Relaxed crystal structures

LiSn(CN2)N (P3m1), relaxed in HSE06:
{"group": "P3m1", "cell": {"a": 3.442, "c": 7.515}, "sites": [["Sn", "1a", 0, 0, 0.085], ["N", "1b", "1/3", "2/3", 0.0081], ["N", "1a", 0, 0, 0.3451], ["C", "1a", 0, 0, 0.5061], ["N", "1a", 0, 0, 0.6677], ["Li", "1b", "1/3", "2/3", 0.7293]]}

Mg2Sn(CN2)N2 (I-4m2), relaxed in HSE06:
{"group": "I-4m2", "cell": {"a": 3.391, "c": 19.154}, "sites": [["Sn", "2a", 0, 0, 0], ["N", "4f", 0, 0.5, 0.0624], ["Mg", "4e", 0, 0, 0.6264], ["N", "4f", 0, 0.5, 0.6864], ["C", "2d", 0, 0.5, 0.75]]}

LiSn(CN2)N (R3m), relaxed in r2SCAN:
{"group": "R3m", "cell": {"a": 3.279, "c": 22.416}, "sites": [["Sn", "3a", 0, 0, 0], ["N", "3a", 0, 0, 0.2927], ["Li", "3a", 0, 0, 0.5475], ["N", "3a", 0, 0, 0.7273], ["C", "3a", 0, 0, 0.7841], ["N", "3a", 0, 0, 0.837]]}

LiGe(CN2)N (P3m1), relaxed in r2SCAN:
{"group": "P3m1", "cell": {"a": 3.143, "c": 7.638}, "sites": [["Ge", "1a", 0, 0, 0.068], ["N", "1b", "1/3", "2/3", -0.0126], ["N", "1a", 0, 0, 0.2958], ["C", "1a", 0, 0, 0.4551], ["N", "1a", 0, 0, 0.6128], ["Li", "1b", "1/3", "2/3", 0.7061]]}

LiSi(CN2)N (P3m1), relaxed in HSE06:
{"group": "P3m1", "cell": {"a": 3.009, "c": 7.576}, "sites": [["Si", "1a", 0, 0, 0.0727], ["N", "1b", "1/3", "2/3", -0.0008], ["N", "1a", 0, 0, 0.2884], ["C", "1a", 0, 0, 0.4488], ["N", "1a", 0, 0, 0.6064], ["Li", "1b", "1/3", "2/3", 0.7134]]}

Zn(CN)2 (P-43m), relaxed in HSE06:
{"group": "P-43m", "cell": {"a": 5.93}, "sites": [["Zn", "1a", 0, 0, 0], ["Zn", "1b", 0.5, 0.5, 0.5], ["C", "4e", 0.1967, 0.1967, 0.1967], ["N", "4e", 0.3087, 0.3087, 0.3087]]}
